Relaxed structures: P31c Si3N4(10-10) on P-4m2 AlGaAs2(112) [zincblende (110)]

3 cells of Si3N4(10-10) on 3 of AlGaAs2(112), with [1-213] along [20-1]; the film is strained by +3.2% and +0.8% in the plane and −1.3% along its normal. The learned potential PET-MAD placed the film on the substrate, for up to three pairs of terminations. DFT then relaxed up to 6 Å on each side of the interface, with the rest of the substrate held and the rest of the film rigid, and the same atoms of each slab alone.

The interface (33 Al, 66 As, 33 Ga, 144 N and 108 Si atoms), relaxed in r2SCAN+rVV10:
384
Lattice="5.6511 8.0066 0 -11.3021 8.0066 0 0 0 56" pbc="T T F"
As -1.607 1.961 7.235
As -7.23 5.956 7.244
As -1.579 5.956 7.244
As 4.072 5.956 7.244
As -7.258 9.968 7.235
As -1.607 9.968 7.235
Ga -0.419 3.949 7.92
Al -6.07 7.971 7.909
Al -0.419 7.971 7.909
Al 5.232 7.971 7.909
Ga -6.07 11.956 7.92
Ga -0.419 11.956 7.92
Al -2.811 5.964 9.368
Al 2.84 5.964 9.368
Ga -8.463 9.955 9.393
Ga -2.812 9.955 9.393
Ga 2.84 9.955 9.393
Al -2.811 13.971 9.368
As -4.227 3.96 9.493
As 1.424 3.96 9.493
As -9.885 7.957 9.479
As -4.234 7.957 9.479
As 1.417 7.957 9.479
As -4.227 11.967 9.493
As -7.097 5.951 11.441
As -1.446 5.951 11.441
As -7.097 13.958 11.441
As -1.431 1.963 11.461
Al -0.01 3.962 11.489
Ga -5.672 7.954 11.487
Ga -0.021 7.954 11.487
As -7.082 9.97 11.461
As -1.431 9.97 11.461
Al -5.661 11.969 11.489
Al -0.01 11.969 11.489
Ga -5.672 15.961 11.487
As -4.238 3.95 13.467
As 1.413 3.95 13.467
Ga -2.826 5.953 13.469
Ga 2.825 5.953 13.469
As -9.889 7.957 13.471
As -4.238 7.957 13.471
As 1.413 7.957 13.471
Al -8.477 9.957 13.469
Al -2.826 9.957 13.469
Al 2.826 9.957 13.469
As -4.238 11.956 13.467
Ga -2.825 13.96 13.469
As -1.413 1.955 15.469
Ga 0 3.959 15.471
As -7.064 5.963 15.473
As -1.413 5.963 15.473
Al -5.651 7.962 15.471
Al 0 7.962 15.471
As -7.064 9.962 15.469
As -1.413 9.962 15.469
Ga -5.651 11.966 15.471
Ga 0 11.966 15.471
As -7.064 13.969 15.473
Al -5.651 15.969 15.471
As -4.238 3.969 17.475
As 1.413 3.969 17.475
Al -2.826 5.968 17.473
Al 2.826 5.968 17.473
As -9.889 7.968 17.47
As -4.238 7.968 17.47
As 1.413 7.968 17.47
Ga -8.477 9.971 17.473
Ga -2.825 9.971 17.473
Ga 2.826 9.971 17.473
As -4.238 11.975 17.475
Al -2.825 13.975 17.473
As -1.413 1.974 19.476
Al 0 3.974 19.474
As -7.064 5.973 19.472
As -1.413 5.973 19.472
Ga -5.651 7.977 19.474
Ga 0 7.977 19.474
As -7.064 9.981 19.476
As -1.413 9.981 19.476
Al -5.651 11.98 19.474
Al 0 11.98 19.474
As -7.064 13.98 19.472
Ga -5.651 15.984 19.474
As -4.238 3.979 21.474
As 1.413 3.979 21.474
Ga -2.826 5.983 21.476
Ga 2.825 5.983 21.476
As -9.889 7.987 21.478
As -4.238 7.987 21.478
As 1.413 7.987 21.478
Al -8.477 9.986 21.476
Al -2.825 9.986 21.476
Al 2.826 9.986 21.476
As -4.238 11.986 21.474
Ga -2.826 13.989 21.476
Ga -0.086 4.013 23.372
As -7.049 5.973 23.447
As -6.993 9.867 23.426
Ga -5.748 11.961 23.417
As -1.437 1.998 23.463
Al -5.555 7.906 23.523
Al -0.012 7.97 23.469
Al -11.254 8.069 23.51
As -1.429 9.964 23.506
As -7.003 14.07 23.455
As -1.489 5.995 23.577
Ga 0.005 11.956 23.567
As 1.77 3.944 24.938
Al -3.11 14.093 25.198
As -4.304 11.987 25.345
Al 2.804 6.051 25.384
As 1.462 8.066 25.43
Ga -8.346 9.881 25.447
Ga -2.956 9.992 25.433
Ga -2.801 2.095 25.503
As -4.248 7.929 25.63
As -10.043 8.082 25.635
As -4.347 3.927 25.723
Al -2.849 5.841 25.695
Al 0.494 3.782 26.84
As -7.154 5.736 26.874
Ga -0.321 7.878 27.03
As -1.031 1.922 27.215
Ga -6.065 7.847 27.348
As -1.07 5.587 27.411
Al -5.507 12.074 27.424
As -7.079 13.917 27.418
As -1.599 10.071 27.467
As -7.075 10.146 27.582
Al 0.35 11.619 28.09
Ga -5.546 15.819 28.219
N 1.301 3.596 28.533
N -7.838 5.652 28.676
N -1.359 2.947 28.839
N -0.146 8.019 28.954
N -7.63 12.965 29.047
N -5.643 7.258 29.103
N 1.536 10.379 29.11
Si -8.427 11.43 29.163
N -4.769 12.615 29.179
N -2.842 7.423 29.342
Si -3.717 14.163 29.259
Si -0.098 3.953 29.395
Si -6.228 5.628 29.36
Si -1.688 8.663 29.36
Si 1.04 8.89 29.641
Si -2.655 2.829 29.918
Si -4.411 7.917 30.021
Si -6.308 13.28 30.075
Si 4.924 8.456 30.418
Si -2.672 6.122 30.615
Si -4.567 11.31 30.567
N -2.941 4.311 30.834
N -4.78 9.522 30.759
N 4.638 6.757 30.921
N 3.52 9.462 30.912
N -8.452 10.908 30.856
N -3.529 14.376 31.047
N 0.181 3.806 31.096
N -6.45 5.405 31.073
N 1.197 8.164 31.141
N -1.493 9.136 31.073
N -5.973 12.045 31.199
N -4.056 6.824 31.313
N -1.144 6.312 31.434
N -10.625 8.929 31.415
N -3.05 11.589 31.359
Si 1.312 2.53 31.61
Si -0.44 7.876 31.718
Si -2.395 13.191 31.666
Si 2.427 8.889 32.114
Si -7.262 11.432 32.088
Si -0.543 4.883 32.241
Si -5.323 6.136 32.159
Si -9.94 7.49 32.177
Si -2.379 10.178 32.178
Si -3.335 3.898 32.55
Si -5.22 9.164 32.526
Si 4.244 6.46 32.607
N -5.97 7.596 32.876
N 1.663 10.289 32.855
N -7.841 12.906 32.876
N -6.443 10.304 33.142
N -1.748 4.133 33.231
N -4.532 4.993 33.187
N 3.13 7.722 33.164
N -3.623 9.465 33.204
N -5.468 14.749 33.246
N 1.702 2.844 33.292
N -8.792 8.13 33.346
N -7.762 5.517 33.357
N 0.635 5.476 33.382
N -0.196 8.204 33.386
N -1.233 10.808 33.355
Si 0.178 9.877 33.743
Si 2.021 4.513 33.754
Si -7.41 7.19 33.756
Si -9.299 9.474 34.329
Si -1.764 12.148 34.349
Si 0.116 6.819 34.368
Si -1.62 4.458 34.929
Si -4.564 5.149 34.888
Si 2.971 7.818 34.888
Si -3.504 9.796 34.929
Si -6.447 10.487 34.888
Si -5.388 15.133 34.929
N 0.547 0.852 35.136
N -1.336 6.189 35.136
N -3.22 11.527 35.136
N -3.275 4.082 35.425
N -6.126 4.593 35.444
N 2.352 4.591 35.447
N 4.26 6.751 35.425
N -7.067 7.26 35.447
N 1.409 7.262 35.444
N -5.159 9.42 35.425
N -8.01 9.931 35.444
N 0.468 9.929 35.447
N -4.217 6.75 35.463
N 3.318 9.419 35.463
N -6.101 12.088 35.463
N -0.39 3.521 35.753
N -2.274 8.859 35.753
N -4.158 14.196 35.753
Si -0.68 1.791 35.961
Si -2.564 7.129 35.961
Si -5.505 7.819 36.001
Si 2.029 10.488 36.001
Si -4.447 12.466 35.961
Si -7.389 13.156 36.001
Si 1.066 4.133 36.545
Si -8.352 6.802 36.545
Si -0.817 9.471 36.545
Si 1.101 7.153 37.147
Si -8.317 9.822 37.147
Si -0.783 12.491 37.147
N 1.593 2.784 37.523
N 0.722 5.496 37.548
N -0.291 8.121 37.523
N -8.697 8.165 37.548
N -1.162 10.834 37.548
N -2.175 13.459 37.523
N -0.78 1.394 37.646
N -2.664 6.732 37.646
N -4.548 12.07 37.646
N -5.404 7.718 37.734
N 2.131 10.387 37.734
N -7.288 13.056 37.734
N -4.975 4.885 38.041
N 2.56 7.554 38.041
N -6.859 10.223 38.041
Si -4.28 6.486 38.28
Si 3.255 9.155 38.28
Si -6.163 11.823 38.28
Si 0.426 2.146 38.659
Si -1.458 7.483 38.659
Si -3.341 12.821 38.659
Si -4.283 3.479 38.852
Si 3.252 6.148 38.852
Si -6.167 8.817 38.852
Si 0.429 5.15 39.231
Si -8.99 7.819 39.231
Si -1.455 10.488 39.231
N -0.269 3.551 39.471
N -2.152 8.889 39.471
N -4.036 14.226 39.471
N -0.693 6.386 39.776
N -10.111 9.054 39.776
N -2.576 11.723 39.776
N 2.046 5.396 39.866
N -7.373 8.065 39.866
N 0.162 10.734 39.866
N -2.1 1.49 39.964
N -3.117 4.117 39.99
N -3.983 6.828 39.964
N 4.418 6.786 39.99
N -5.001 9.455 39.99
N -5.867 12.165 39.964
Si -1.725 3.148 40.366
Si -3.609 8.486 40.366
Si -5.493 13.823 40.366
Si -3.644 5.465 40.969
Si 3.891 8.134 40.969
Si -5.528 10.803 40.969
Si -0.796 6.483 41.509
Si -10.215 9.152 41.509
Si -2.68 11.821 41.509
Si 2.147 5.792 41.551
Si -7.271 8.461 41.551
Si 0.263 11.13 41.551
N -5.104 4.855 41.758
N 2.431 7.524 41.758
N -6.987 10.193 41.758
N 0.492 5.417 42.047
N -8.926 8.085 42.047
N -1.391 10.754 42.047
N -0.475 0.59 42.066
N 1.434 2.747 42.085
N -1.416 3.257 42.068
N -2.359 5.928 42.066
N -0.45 8.084 42.085
N -3.3 8.595 42.068
N -4.242 11.265 42.066
N -2.333 13.422 42.085
N -5.183 13.932 42.068
N 3.377 4.855 42.375
N -6.041 7.524 42.375
N 1.494 10.193 42.375
Si 0.146 3.816 42.623
Si -6.331 5.794 42.583
Si 1.204 8.463 42.583
Si -1.738 9.153 42.623
Si -8.215 11.132 42.583
Si -3.622 14.491 42.623
Si -2.701 2.798 43.167
Si -4.585 8.136 43.167
Si -6.468 13.474 43.167
Si -2.664 5.813 43.756
Si 4.871 8.482 43.756
Si -4.548 11.151 43.756
N -4.057 6.776 44.136
N 3.478 9.445 44.136
N -5.941 12.114 44.136
N -3.017 4.152 44.176
N 4.518 6.821 44.176
N -4.901 9.489 44.176
N -6.451 5.418 44.27
N 1.084 8.086 44.27
N -8.335 10.755 44.27
N 0.228 3.729 44.366
N -1.656 9.067 44.366
N -3.539 14.405 44.366
N -1.215 6.221 44.643
N -10.634 8.889 44.643
N -3.099 11.558 44.643
Si 1.341 2.466 44.887
Si -0.542 7.803 44.887
Si -2.426 13.141 44.887
Si -5.193 6.108 45.27
Si 2.342 8.777 45.27
Si -7.077 11.445 45.27
Si -0.524 4.855 45.507
Si -9.942 7.523 45.507
Si -2.407 10.192 45.507
Si -3.287 3.842 45.862
Si 4.248 6.511 45.862
Si -5.171 9.179 45.862
N -5.864 7.554 46.097
N 1.671 10.223 46.097
N -7.747 12.892 46.097
N -4.428 5.046 46.375
N 3.107 7.715 46.375
N -6.312 10.384 46.375
N 1.612 2.868 46.548
N -1.72 4.138 46.545
N -7.807 5.537 46.548
N 0.725 5.571 46.529
N -8.693 8.24 46.529
N -0.272 8.205 46.548
N -3.604 9.476 46.545
N -1.158 10.909 46.529
N -5.487 14.814 46.545
Si 1.987 4.503 46.571
Si -7.431 7.172 46.571
Si 0.103 9.841 46.571
Si 0.151 6.92 47.735
Si -9.268 9.589 47.735
Si -1.733 12.258 47.735
Si -4.675 4.856 48.125
Si -1.968 4.928 48.099
Si 2.86 7.525 48.125
Si -6.559 10.194 48.125
Si -3.851 10.265 48.099
Si -5.735 15.603 48.099
N -1.19 6.281 48.433
N -10.608 8.95 48.433
N -3.073 11.619 48.433
N -6.179 4.875 48.67
N 1.356 7.544 48.67
N -8.062 10.213 48.67
N -3.311 4.31 48.806
N 4.224 6.979 48.806
N -5.194 9.648 48.806

The strained slab of P31c Si3N4(10-10) alone (144 N and 108 Si atoms), relaxed in r2SCAN+rVV10:
252
Lattice="5.6511 8.0066 0 -11.3021 8.0066 0 0 0 33.6" pbc="T T F"
N -7.858 5.753 6.709
N -0.326 8.424 6.685
N 1.429 3.035 6.818
N -1.43 3.577 6.899
N -5.706 7.615 7.18
N 1.652 10.442 7.206
N -7.609 12.832 7.173
N -2.914 7.386 7.418
N -4.781 12.666 7.421
Si 0.052 3.552 7.496
Si 0.917 9.079 7.549
Si -6.574 6.332 7.566
Si -1.655 8.444 7.566
Si -8.53 11.577 7.571
Si -3.54 13.749 7.583
Si -2.652 3.079 7.885
Si -4.435 8.01 8.139
Si -6.336 13.204 8.126
Si -2.717 6.136 8.777
Si -4.576 11.384 8.764
N -4.742 9.61 8.932
N -3.042 4.404 9.005
N 4.643 6.792 8.99
Si 4.822 8.491 9.022
N -2.071 1.577 9.058
N -6.422 5.54 9.113
N 1.14 8.228 9.065
N -8.356 10.809 9.128
N -1.551 9.075 9.207
N -3.464 14.373 9.22
N 0.253 3.737 9.251
N -5.935 12.143 9.444
N -1.119 6.308 9.495
N -4.033 6.955 9.481
N -10.569 8.888 9.515
N -2.998 11.61 9.492
Si 1.372 2.522 9.789
Si -0.397 7.869 9.807
Si -2.302 13.176 9.829
Si 2.346 8.92 10.114
Si -0.545 4.852 10.316
Si -5.284 6.197 10.274
Si -9.91 7.436 10.333
Si -2.387 10.157 10.3
Si -7.204 11.453 10.276
Si -3.364 3.918 10.657
Si 4.202 6.441 10.716
Si -5.202 9.186 10.659
N 1.64 10.297 10.946
N 3.435 4.903 11.021
N -5.974 7.628 11.009
N 3.095 7.745 11.229
N -1.767 4.154 11.345
N -4.562 5.015 11.309
N -3.618 9.474 11.345
N -6.419 10.309 11.298
N -5.497 14.752 11.361
N 1.669 2.827 11.476
N -7.711 5.514 11.492
N 0.617 5.464 11.492
N -8.801 8.113 11.493
N -0.144 8.193 11.475
N -1.232 10.794 11.475
Si 1.99 4.504 11.888
Si -7.392 7.199 11.888
Si 0.189 9.871 11.857
Si 0.115 6.809 12.479
Si -9.3 9.468 12.478
Si -1.755 12.129 12.481
Si -4.568 5.152 13.012
Si 2.967 7.821 13.012
Si -6.451 10.489 13.012
Si -1.624 4.461 13.054
Si -3.508 9.798 13.054
Si -5.391 15.136 13.054
N 0.544 0.855 13.261
N -1.34 6.192 13.261
N -3.224 11.53 13.261
N -3.279 4.085 13.549
N 4.256 6.754 13.549
N -5.162 9.423 13.549
N -6.13 4.596 13.568
N 2.348 4.594 13.57
N -4.221 6.753 13.587
N -7.071 7.263 13.57
N 1.405 7.265 13.568
N 3.314 9.422 13.587
N -8.014 9.934 13.568
N 0.464 9.932 13.57
N -6.104 12.09 13.587
N -0.394 3.524 13.877
N -2.277 8.861 13.877
N -4.161 14.199 13.877
Si -0.684 1.794 14.085
Si -2.567 7.132 14.085
Si -5.509 7.822 14.125
Si 2.026 10.491 14.125
Si -4.451 12.469 14.085
Si -7.393 13.159 14.125
Si 1.063 4.136 14.669
Si -8.356 6.805 14.669
Si -0.821 9.473 14.669
Si 1.097 7.156 15.271
Si -8.321 9.825 15.271
Si -0.786 12.494 15.271
N 1.589 2.786 15.647
N -0.295 8.124 15.647
N -2.178 13.462 15.647
N 0.718 5.499 15.672
N -8.701 8.168 15.672
N -1.166 10.836 15.672
N -0.784 1.397 15.77
N -2.668 6.735 15.77
N -4.552 12.073 15.77
N -5.408 7.721 15.858
N 2.127 10.39 15.858
N -7.292 13.059 15.858
N -4.979 4.888 16.165
N 2.556 7.557 16.165
N -6.862 10.226 16.165
Si -4.283 6.488 16.404
Si 3.251 9.157 16.404
Si -6.167 11.826 16.404
Si 0.422 2.148 16.783
Si -1.462 7.486 16.783
Si -3.345 12.824 16.783
Si -4.287 3.482 16.977
Si 3.248 6.151 16.977
Si -6.17 8.82 16.977
Si 0.425 5.153 17.355
Si -8.993 7.822 17.355
Si -1.459 10.491 17.355
N -0.272 3.554 17.595
N -2.156 8.891 17.595
N -4.04 14.229 17.595
N -0.696 6.388 17.9
N -10.115 9.057 17.9
N -2.58 11.726 17.9
N 2.042 5.399 17.99
N -7.377 8.068 17.99
N 0.158 10.737 17.99
N -2.103 1.493 18.088
N -3.12 4.12 18.114
N -3.987 6.83 18.088
N 4.414 6.789 18.114
N -5.004 9.457 18.114
N -5.871 12.168 18.088
Si -1.729 3.151 18.49
Si -3.613 8.489 18.49
Si -5.496 13.826 18.49
Si -3.648 5.468 19.093
Si 3.887 8.137 19.093
Si -5.531 10.806 19.093
Si -0.8 6.486 19.634
Si -10.219 9.155 19.634
Si -2.684 11.824 19.634
Si 2.143 5.795 19.675
Si -7.275 8.464 19.675
Si 0.26 11.133 19.675
N -5.107 4.858 19.882
N 2.427 7.527 19.882
N -6.991 10.196 19.882
N -0.479 0.593 20.19
N 1.43 2.749 20.209
N -1.42 3.26 20.192
N 0.489 5.419 20.171
N -2.362 5.931 20.19
N -8.93 8.088 20.171
N -0.454 8.087 20.209
N -3.303 8.597 20.192
N -1.395 10.757 20.171
N -4.246 11.268 20.19
N -2.337 13.425 20.209
N -5.187 13.935 20.192
N 3.374 4.858 20.499
N -6.045 7.527 20.499
N 1.49 10.196 20.499
Si 0.142 3.818 20.747
Si -6.335 5.797 20.707
Si 1.2 8.466 20.707
Si -1.742 9.156 20.747
Si -8.219 11.135 20.707
Si -3.625 14.494 20.747
Si -2.705 2.801 21.291
Si -4.589 8.139 21.291
Si -6.472 13.477 21.291
Si -2.668 5.816 21.88
Si 4.867 8.485 21.88
Si -4.551 11.154 21.88
N -3.021 4.155 22.3
N -4.061 6.779 22.26
N 4.514 6.823 22.3
N 3.474 9.447 22.26
N -4.905 9.492 22.3
N -5.945 12.116 22.26
N -6.455 5.42 22.394
N 1.08 8.089 22.394
N -8.338 10.758 22.394
N 0.224 3.732 22.49
N -1.659 9.07 22.49
N -3.543 14.408 22.49
N -1.219 6.223 22.767
N -10.637 8.892 22.767
N -3.103 11.561 22.767
Si 1.338 2.469 23.011
Si -0.546 7.806 23.011
Si -2.43 13.144 23.011
Si -5.197 6.111 23.394
Si 2.338 8.779 23.394
Si -7.08 11.448 23.394
Si -0.527 4.857 23.631
Si -9.946 7.526 23.631
Si -2.411 10.195 23.631
Si -3.291 3.845 23.987
Si 4.244 6.513 23.987
Si -5.174 9.182 23.987
N -5.867 7.557 24.222
N 1.668 10.226 24.222
N -7.751 12.895 24.222
N -4.432 5.049 24.499
N 3.103 7.718 24.499
N -6.315 10.387 24.499
N 1.608 2.87 24.672
N -1.724 4.141 24.669
Si 1.983 4.506 24.695
N -7.811 5.539 24.672
N 0.722 5.574 24.653
Si -7.435 7.175 24.695
N -8.697 8.243 24.653
N -0.276 8.208 24.672
N -3.607 9.479 24.669
Si 0.1 9.843 24.695
N -1.162 10.912 24.653
N -5.491 14.817 24.669
Si 0.147 6.923 25.859
Si -9.271 9.592 25.859
Si -1.736 12.26 25.859
Si -4.679 4.859 26.249
Si -1.971 4.93 26.223
Si 2.856 7.527 26.249
Si -6.563 10.196 26.249
Si -3.855 10.268 26.223
Si -5.739 15.606 26.223
N -1.193 6.284 26.557
N -10.612 8.953 26.557
N -3.077 11.622 26.557
N -6.183 4.878 26.795
N 1.352 7.547 26.795
N -8.066 10.216 26.795
N -3.314 4.313 26.93
N 4.221 6.982 26.93
N -5.198 9.65 26.93
